Relaxed structures: R-3c GaF3(10-14) on P3221 SiO2(10-11)

2 cells of GaF3(10-14) on 2 of SiO2(10-11), with [1-210] along [1-210]; the film is strained by +0.9% and −3.7% in the plane and +0.2% along its normal. The learned potential PET-MAD placed the film on the substrate, for up to three pairs of terminations. DFT then relaxed up to 6 Å on each side of the interface, with the rest of the substrate held and the rest of the film rigid, and the same atoms of each slab alone.

The interface (84 F, 28 Ga, 72 O and 36 Si atoms), relaxed in r2SCAN+rVV10:
220
Lattice="4.874 0 0 0 13.6808 0 0 0 53.76" pbc="T T F"
O 4.256 2.595 7.099
O 1.819 9.435 7.099
Si 3.633 3.105 8.393
Si 1.196 9.945 8.393
O 3.651 4.836 8.592
O 1.214 11.677 8.592
O 2.072 2.795 8.78
O 4.509 9.635 8.78
Si 3.029 5.871 9.555
Si 0.592 12.712 9.555
O 1.151 0.482 9.651
O 3.588 7.322 9.651
Si 1.095 2.146 9.842
O 4.458 2.668 9.788
Si 3.532 8.986 9.842
O 2.021 9.509 9.788
O 1.733 5.514 10.397
O 4.17 12.354 10.397
O 1.631 2.411 11.349
O 4.068 9.251 11.349
Si 1.123 5.906 11.871
Si 3.56 12.747 11.871
O 3.544 0.659 11.974
O 4.487 5.304 11.966
O 1.107 7.499 11.974
O 2.05 12.145 11.966
Si 2.595 1.862 12.5
Si 0.158 8.702 12.5
O 3.544 3.045 13.046
O 2.075 5.252 12.987
O 1.107 9.886 13.046
O 4.512 12.092 12.987
Si 3.569 4.657 13.172
Si 1.132 11.497 13.172
O 1.675 1.264 13.682
O 4.112 8.105 13.682
O 4.112 5.041 14.641
O 1.675 11.881 14.641
Si 1.132 1.648 15.15
Si 3.569 8.488 15.15
O 4.529 1.033 15.345
O 1.107 3.26 15.277
O 2.092 7.874 15.345
O 3.544 10.1 15.277
Si 0.173 4.455 15.822
Si 2.61 11.295 15.822
O 2.092 1.036 16.299
O 4.529 7.876 16.299
O 1.107 5.65 16.367
O 3.544 12.49 16.367
Si 3.569 0.421 16.494
Si 1.132 7.262 16.494
O 4.112 3.869 17.004
O 1.675 10.709 17.004
O 4.112 0.805 17.962
O 1.675 7.645 17.962
Si 3.569 4.253 18.472
Si 1.132 11.093 18.472
O 3.544 5.864 18.599
O 1.107 12.705 18.599
O 2.092 3.638 18.667
O 4.529 10.478 18.667
Si 0.173 0.219 19.144
Si 2.61 7.059 19.144
O 4.529 3.641 19.62
O 2.092 10.481 19.62
O 1.107 1.414 19.689
O 3.544 8.255 19.689
Si 1.132 3.026 19.815
Si 3.569 9.866 19.815
O 1.675 6.474 20.325
O 4.112 13.314 20.325
O 1.675 3.41 21.284
O 4.112 10.25 21.284
Si 3.599 0.001 21.813
Si 1.123 6.851 21.797
O 3.548 1.614 21.884
O 4.517 6.238 21.964
O 1.069 8.457 21.973
O 2.146 13.025 22.055
Si 2.633 2.812 22.447
Si 0.117 9.652 22.499
O 2.084 6.213 22.932
O 3.578 4.005 22.967
O 4.583 13.117 22.963
Si 3.57 5.611 23.113
O 1.055 10.837 23.065
Si 1.156 12.445 23.197
O 3.948 9.091 23.597
O 1.736 2.231 23.652
O 4.115 5.972 24.583
O 1.685 12.809 24.682
Si 1.191 2.602 25.121
Si 3.394 9.422 25.08
O 4.593 1.964 25.246
O 1.135 4.216 25.273
O 1.863 8.942 25.272
O 3.55 11.029 25.292
Si 0.195 5.428 25.761
Si 2.699 12.286 25.829
O 4.278 8.622 26.15
O 2.174 2.014 26.27
O 1.102 6.623 26.319
O 3.627 13.482 26.348
Si 0.95 8.242 26.432
Si 3.68 1.42 26.479
F 4.144 4.894 26.932
F 1.859 11.764 27.07
O 4.312 1.95 27.845
O 1.31 8.769 27.88
F 2.092 0.741 28.816
F 1.501 3.721 28.851
F 2.671 6.63 28.899
Ga 0.795 1.888 28.954
F 0.402 12.46 29.067
Ga 1.612 8.217 29.529
F 0.468 6.582 29.704
F 2.418 10.073 29.681
Ga 1.745 5.267 29.815
Ga 1.705 11.719 29.914
F 0.152 2.102 30.633
F 3.366 5.026 30.627
F 0.165 8.904 30.593
F 3.222 12.348 30.67
F 2.601 7.923 31.138
F 2.653 1.118 31.396
F 0.887 4.609 31.354
F 0.781 11.302 31.462
Ga 4.108 8.542 32.213
F 3.382 10.255 32.236
Ga 4.083 1.626 32.305
Ga 4.166 5.048 32.349
F 4.777 6.808 32.258
F 0.057 13.623 32.259
F 3.444 3.377 32.446
Ga 4.122 11.973 32.352
F 0.76 2.235 33.249
F 2.598 5.691 33.223
F 0.742 9.08 33.236
F 2.574 12.528 33.236
F 3.172 8.21 33.833
F 3.247 1.305 34.008
F 0.171 4.776 33.964
F 0.133 11.603 33.974
F 0.965 0.226 34.875
Ga 1.695 1.935 34.876
F 2.413 3.647 34.874
Ga 1.696 5.359 34.874
F 0.965 7.066 34.875
Ga 1.695 8.775 34.876
F 2.413 10.488 34.874
Ga 1.696 12.199 34.874
F 0.148 2.512 35.816
F 3.243 5.925 35.82
F 0.148 9.352 35.816
F 3.243 12.765 35.82
F 2.594 1.62 36.521
F 0.801 5.041 36.518
F 2.594 8.46 36.521
F 0.801 11.881 36.518
F 4.85 0.483 37.467
Ga 4.133 2.195 37.467
F 3.402 3.902 37.468
Ga 4.131 5.611 37.469
F 4.85 7.324 37.467
Ga 4.133 9.035 37.467
F 3.402 10.742 37.468
Ga 4.131 12.451 37.469
F 0.806 2.76 38.413
F 2.585 6.188 38.41
F 0.806 9.601 38.413
F 2.585 13.028 38.41
F 3.238 1.877 39.111
F 0.157 5.296 39.114
F 3.238 8.717 39.111
F 0.157 12.136 39.114
F 0.965 0.738 40.061
Ga 1.695 2.447 40.062
F 2.413 4.159 40.06
Ga 1.696 5.871 40.06
F 0.965 7.578 40.061
Ga 1.695 9.287 40.062
F 2.413 11 40.06
Ga 1.696 12.711 40.06
F 0.148 3.024 41.003
F 3.243 6.436 41.007
F 0.148 9.864 41.003
F 3.243 13.277 41.007
F 2.575 2.113 41.71
F 0.816 5.54 41.711
F 2.575 8.954 41.71
F 0.816 12.38 41.711
F 4.862 0.999 42.618
Ga 4.103 2.693 42.644
F 3.403 4.419 42.621
Ga 4.165 6.113 42.649
F 4.862 7.84 42.618
Ga 4.103 9.533 42.644
F 3.403 11.259 42.621
Ga 4.165 12.953 42.649
F 0.732 3.355 43.552
F 2.664 6.772 43.563
F 0.732 10.195 43.552
F 2.664 13.612 43.563
F 3.211 2.395 44.329
F 0.179 5.815 44.334
F 3.211 9.235 44.329
F 0.179 12.656 44.334
F 0.924 1.273 45.081
F 2.474 4.692 45.084
F 0.924 8.114 45.081
F 2.474 11.533 45.084
Ga 1.636 3.004 45.165
Ga 1.755 6.42 45.173
Ga 1.636 9.844 45.165
Ga 1.755 13.26 45.173
F 2.588 0.026 46.624
F 0.778 3.455 46.6
F 2.588 6.867 46.624
F 0.778 10.295 46.6

The slab of P3221 SiO2(10-11) alone (72 O and 36 Si atoms), relaxed in r2SCAN+rVV10:
108
Lattice="4.874 0 0 0 13.6808 0 0 0 34.56" pbc="T T F"
O 4.256 2.595 6.855
O 1.819 9.435 6.855
Si 3.633 3.105 8.148
Si 1.196 9.945 8.148
O 3.651 4.836 8.347
O 1.214 11.677 8.347
O 2.072 2.795 8.535
O 4.509 9.635 8.535
Si 3.029 5.871 9.31
Si 0.592 12.712 9.31
O 1.151 0.482 9.406
O 3.588 7.322 9.406
O 4.458 2.668 9.543
O 2.021 9.509 9.543
Si 1.095 2.146 9.597
Si 3.532 8.986 9.597
O 1.733 5.514 10.152
O 4.17 12.354 10.152
O 1.631 2.411 11.104
O 4.068 9.251 11.104
Si 1.123 5.906 11.626
Si 3.56 12.747 11.626
O 3.544 0.659 11.73
O 4.487 5.304 11.721
O 1.107 7.499 11.73
O 2.05 12.145 11.721
Si 2.595 1.862 12.256
Si 0.158 8.702 12.256
O 2.075 5.252 12.742
O 4.512 12.092 12.742
O 3.544 3.045 12.801
O 1.107 9.886 12.801
Si 3.569 4.657 12.928
Si 1.132 11.497 12.928
O 1.675 1.264 13.437
O 4.112 8.105 13.437
O 4.112 5.041 14.396
O 1.675 11.881 14.396
Si 1.132 1.648 14.906
Si 3.569 8.488 14.906
O 1.107 3.26 15.033
O 3.544 10.1 15.033
O 4.529 1.033 15.101
O 2.092 7.874 15.101
Si 0.173 4.455 15.577
Si 2.61 11.295 15.577
O 2.092 1.036 16.054
O 1.107 5.65 16.122
O 4.529 7.876 16.054
O 3.544 12.49 16.122
Si 3.569 0.421 16.249
Si 1.132 7.262 16.249
O 4.112 3.869 16.759
O 1.675 10.709 16.759
O 4.112 0.805 17.717
O 1.675 7.645 17.717
Si 3.569 4.253 18.227
Si 1.132 11.093 18.227
O 2.092 3.638 18.422
O 3.544 5.864 18.354
O 4.529 10.478 18.422
O 1.107 12.705 18.354
Si 0.173 0.219 18.899
Si 2.61 7.059 18.899
O 1.107 1.414 19.444
O 4.529 3.641 19.376
O 3.544 8.255 19.444
O 2.092 10.481 19.376
Si 1.132 3.026 19.571
Si 3.569 9.866 19.571
O 1.675 6.474 20.081
O 4.112 13.314 20.081
O 1.675 3.41 21.039
O 4.112 10.25 21.039
Si 3.508 0.021 21.526
Si 1.113 6.865 21.535
O 3.469 1.611 21.651
O 4.48 6.312 21.708
O 1.121 8.469 21.661
O 2.013 13.089 21.694
Si 0.154 9.633 22.221
Si 2.576 2.825 22.268
O 3.595 4.031 22.672
O 2.027 6.189 22.718
O 4.412 12.97 22.701
Si 3.546 5.614 22.82
O 1.096 10.837 22.753
Si 1.066 12.436 22.816
O 4.028 9.077 23.329
O 1.673 2.397 23.48
O 4.438 1.613 24.299
O 4.131 6.014 24.304
O 1.688 12.813 24.3
O 1.906 8.667 24.701
Si 3.399 9.248 24.82
Si 0.875 2.449 24.997
O 1.004 4.151 25.1
O 3.446 10.906 25.07
Si 2.956 12.37 25.136
Si 0.501 5.607 25.204
Si 3.66 1.445 25.732
O 2.112 1.756 25.827
O 4.394 8.567 25.844
O 3.696 13.438 25.998
O 1.167 6.652 26.137
Si 1.115 8.388 26.169
O 4.716 2.373 26.482
O 1.821 9.171 27.27

The strained slab of R-3c GaF3(10-14) alone (84 F and 28 Ga atoms), relaxed in r2SCAN+rVV10:
112
Lattice="4.874 0 0 0 13.6808 0 0 0 32" pbc="T T F"
F 2.632 0.915 6.893
F 0.71 4.332 6.9
F 2.624 7.753 6.89
F 0.69 11.166 6.912
Ga 1.741 1.37 8.308
Ga 1.606 4.793 8.31
Ga 1.739 8.217 8.306
Ga 1.603 11.63 8.311
F 2.442 3.105 8.374
F 0.905 6.527 8.372
F 2.45 9.948 8.379
F 0.902 13.364 8.373
F 0.153 1.979 9.129
F 3.195 5.404 9.13
F 0.152 8.821 9.131
F 3.192 12.238 9.132
F 2.632 1.024 9.921
F 0.715 4.443 9.922
F 2.631 7.87 9.916
F 0.718 11.29 9.925
Ga 4.143 1.682 10.818
Ga 4.078 5.104 10.818
F 4.836 6.799 10.849
Ga 4.139 8.525 10.819
Ga 4.077 11.942 10.82
F 4.835 13.636 10.845
F 3.386 3.377 10.85
F 3.378 10.217 10.85
F 0.797 2.264 11.749
F 2.552 5.686 11.752
F 0.79 9.104 11.754
F 2.552 12.528 11.752
F 3.208 1.352 12.456
F 0.128 4.776 12.46
F 3.216 8.199 12.465
F 0.126 11.617 12.464
F 0.942 0.226 13.399
Ga 1.671 1.935 13.4
F 2.389 3.648 13.399
Ga 1.673 5.359 13.398
F 0.942 7.067 13.399
Ga 1.671 8.775 13.4
F 2.389 10.488 13.399
Ga 1.673 12.2 13.398
F 0.124 2.512 14.341
F 3.219 5.925 14.345
F 0.124 9.353 14.341
F 3.219 12.765 14.345
F 2.57 1.62 15.045
F 0.777 5.041 15.042
F 2.57 8.46 15.045
F 0.777 11.882 15.042
F 4.826 0.483 15.992
Ga 4.109 2.195 15.991
F 3.379 3.902 15.992
Ga 4.108 5.611 15.993
F 4.826 7.324 15.992
Ga 4.109 9.035 15.991
F 3.379 10.743 15.992
Ga 4.108 12.451 15.993
F 0.782 2.761 16.938
F 2.561 6.188 16.934
F 0.782 9.601 16.938
F 2.561 13.029 16.934
F 3.214 1.877 17.635
F 0.133 5.296 17.638
F 3.214 8.717 17.635
F 0.133 12.136 17.638
F 0.942 0.738 18.585
Ga 1.671 2.447 18.586
F 2.389 4.159 18.585
Ga 1.673 5.871 18.584
F 0.942 7.578 18.585
Ga 1.671 9.287 18.586
F 2.389 11 18.585
Ga 1.673 12.711 18.584
F 0.124 3.024 19.527
F 3.219 6.437 19.53
F 0.124 9.864 19.527
F 3.219 13.277 19.53
F 2.552 2.113 20.234
F 0.792 5.54 20.235
F 2.552 8.954 20.234
F 0.792 12.38 20.235
F 4.838 0.999 21.142
F 3.38 4.419 21.145
F 4.838 7.84 21.142
F 3.38 11.259 21.145
Ga 4.079 2.693 21.168
Ga 4.141 6.113 21.173
Ga 4.079 9.533 21.168
Ga 4.141 12.953 21.173
F 0.708 3.355 22.076
F 2.641 6.772 22.087
F 0.708 10.195 22.076
F 2.641 13.612 22.087
F 3.187 2.395 22.853
F 0.155 5.816 22.859
F 3.187 9.235 22.853
F 0.155 12.656 22.859
F 0.9 1.274 23.605
F 2.45 4.692 23.608
F 0.9 8.114 23.605
F 2.45 11.533 23.608
Ga 1.612 3.004 23.689
Ga 1.731 6.42 23.697
Ga 1.612 9.844 23.689
Ga 1.731 13.261 23.697
F 2.564 0.026 25.148
F 0.754 3.455 25.125
F 2.564 6.867 25.148
F 0.754 10.295 25.125

The interface (84 F, 28 Ga, 72 O and 36 Si atoms), relaxed in r2SCAN+rVV10:
220
Lattice="4.874 0 0 0 13.6808 0 0 0 51.2" pbc="T T F"
O 3.217 0.142 6.645
O 0.78 6.982 6.645
O 3.18 5.485 6.792
O 0.743 12.325 6.792
Si 2.142 6.693 7.255
Si 4.579 13.533 7.255
O 1.702 3.316 7.377
O 4.139 10.157 7.377
Si 2.88 4.304 7.835
Si 0.443 11.144 7.835
O 0.51 1.047 7.99
O 2.947 7.887 7.99
Si 0.67 2.579 8.383
O 4.133 3.442 8.4
Si 3.107 9.419 8.383
O 1.696 10.282 8.4
O 1.983 5.482 8.834
O 4.42 12.323 8.834
O 1.455 2.608 9.832
O 3.892 9.449 9.832
O 3.413 0.697 10.203
Si 1.172 5.924 10.224
O 0.976 7.538 10.203
Si 3.609 12.764 10.224
O 4.59 5.261 10.425
O 2.153 12.101 10.425
Si 2.519 1.904 10.842
Si 0.082 8.745 10.842
O 3.544 3.045 11.421
O 2.13 5.372 11.4
O 1.107 9.886 11.421
O 4.567 12.213 11.4
Si 3.569 4.657 11.548
Si 1.132 11.497 11.548
O 1.675 1.264 12.058
O 4.112 8.105 12.058
O 4.112 5.041 13.016
O 1.675 11.881 13.016
Si 1.132 1.648 13.526
Si 3.569 8.488 13.526
O 4.529 1.033 13.721
O 1.107 3.26 13.653
O 2.092 7.874 13.721
O 3.544 10.1 13.653
Si 0.173 4.455 14.198
Si 2.61 11.295 14.198
O 2.092 1.036 14.674
O 1.107 5.65 14.743
O 4.529 7.876 14.674
O 3.544 12.49 14.743
Si 3.569 0.421 14.869
Si 1.132 7.262 14.869
O 4.112 3.869 15.379
O 1.675 10.709 15.379
O 4.112 0.805 16.338
O 1.675 7.645 16.338
Si 3.569 4.253 16.848
Si 1.132 11.093 16.848
O 2.092 3.638 17.043
O 3.544 5.864 16.974
O 4.529 10.478 17.043
O 1.107 12.705 16.974
Si 0.173 0.219 17.519
Si 2.61 7.059 17.519
O 4.529 3.641 17.996
O 2.092 10.481 17.996
O 1.107 1.414 18.064
O 3.544 8.255 18.064
Si 1.132 3.026 18.191
Si 3.569 9.866 18.191
O 1.675 6.474 18.701
O 4.112 13.314 18.701
O 1.675 3.41 19.659
O 4.112 10.25 19.659
Si 1.152 6.866 20.171
Si 3.671 13.676 20.223
O 3.528 1.609 20.316
O 1.15 8.48 20.267
O 4.546 6.267 20.384
O 2.279 12.958 20.568
Si 2.621 2.831 20.833
Si 0.18 9.644 20.815
O 3.58 4.021 21.344
O 2.101 6.241 21.323
O 4.725 13.2 21.342
O 1.078 10.821 21.431
Si 3.581 5.629 21.511
Si 1.22 12.416 21.668
O 4.076 8.958 21.913
O 1.679 2.324 22.052
O 4.095 5.966 23
O 1.631 12.68 23.209
Si 3.504 9.491 23.321
O 3.641 11.088 23.32
Si 1.154 2.718 23.516
O 1.986 8.962 23.55
O 4.504 2.255 23.727
O 1.184 4.312 23.743
Si 0.132 5.448 24.231
Si 2.852 12.213 24.211
O 3.773 13.546 24.362
O 4.388 8.822 24.502
O 2.068 1.963 24.625
Si 1.002 8.278 24.608
Si 3.575 1.393 24.699
O 1.103 6.686 24.652
O 4.104 4.908 25.439
O 2.566 11.597 25.62
F 1.49 8.726 26.075
F 3.976 1.667 26.242
F 3.698 7.318 26.781
F 1.8 0.315 26.92
Ga 3.212 5.406 26.89
F 0.41 11.225 26.928
F 2.393 3.571 27.055
F 1.658 6.305 27.407
Ga 2.1 11.555 27.374
Ga 2.16 1.874 27.674
F 2.933 9.845 27.725
Ga 2.313 8.124 27.795
F 0.539 2.156 28.465
F 4 5.268 28.497
F 0.688 8.637 28.539
F 3.487 12.31 28.482
F 3.118 1.316 29.095
F 1.293 11.436 29.205
F 1.379 4.393 29.405
F 3.17 7.771 29.383
F 0.42 0.018 29.937
Ga 4.606 11.94 30.037
F 3.985 10.178 30.13
Ga 4.671 1.724 30.206
Ga 4.817 5.03 30.246
F 3.909 3.386 30.255
F 0.588 6.788 30.251
Ga 4.721 8.482 30.258
F 1.361 2.205 31.11
F 1.395 9.108 31.117
F 3.169 12.526 31.108
F 3.243 5.663 31.156
F 0.736 11.691 31.722
F 3.775 1.308 31.799
F 0.706 4.738 31.947
F 3.826 8.194 31.879
F 1.534 0.222 32.765
Ga 2.263 1.931 32.766
F 2.981 3.643 32.765
Ga 2.265 5.355 32.764
F 1.534 7.062 32.765
Ga 2.263 8.771 32.766
F 2.981 10.484 32.765
Ga 2.265 12.195 32.764
F 0.717 2.508 33.707
F 3.811 5.921 33.711
F 0.717 9.348 33.707
F 3.811 12.761 33.711
F 3.162 1.616 34.411
F 1.369 5.037 34.408
F 3.162 8.456 34.411
F 1.369 11.878 34.408
F 0.544 0.479 35.358
Ga 4.702 2.191 35.357
F 3.971 3.898 35.358
Ga 4.7 5.607 35.359
F 0.544 7.32 35.358
Ga 4.702 9.031 35.357
F 3.971 10.739 35.358
Ga 4.7 12.447 35.359
F 1.374 2.756 36.304
F 3.154 6.184 36.3
F 1.374 9.597 36.304
F 3.154 13.025 36.3
F 3.806 1.873 37.001
F 0.725 5.292 37.004
F 3.806 8.713 37.001
F 0.725 12.132 37.004
F 1.534 0.734 37.951
Ga 2.263 2.443 37.952
F 2.981 4.155 37.951
Ga 2.265 5.867 37.95
F 1.534 7.574 37.951
Ga 2.263 9.283 37.952
F 2.981 10.996 37.951
Ga 2.265 12.707 37.95
F 0.717 3.02 38.893
F 3.811 6.433 38.897
F 0.717 9.86 38.893
F 3.811 13.273 38.897
F 3.144 2.109 39.601
F 1.384 5.536 39.601
F 3.144 8.95 39.601
F 1.384 12.376 39.601
F 0.557 0.995 40.509
Ga 4.671 2.689 40.534
F 3.972 4.415 40.512
Ga 4.733 6.109 40.539
F 0.557 7.836 40.509
Ga 4.671 9.529 40.534
F 3.972 11.255 40.512
Ga 4.733 12.949 40.539
F 1.3 3.351 41.442
F 1.3 10.191 41.442
F 3.233 6.768 41.453
F 3.233 13.608 41.453
F 3.779 2.391 42.219
F 0.747 5.811 42.225
F 3.779 9.231 42.219
F 0.747 12.652 42.225
F 1.492 1.269 42.971
F 3.042 4.688 42.975
F 1.492 8.11 42.971
F 3.042 11.529 42.975
Ga 2.204 3 43.055
Ga 2.324 6.416 43.064
Ga 2.204 9.84 43.055
Ga 2.324 13.256 43.064
F 3.156 0.022 44.514
F 1.347 3.451 44.491
F 3.156 6.863 44.514
F 1.347 10.291 44.491
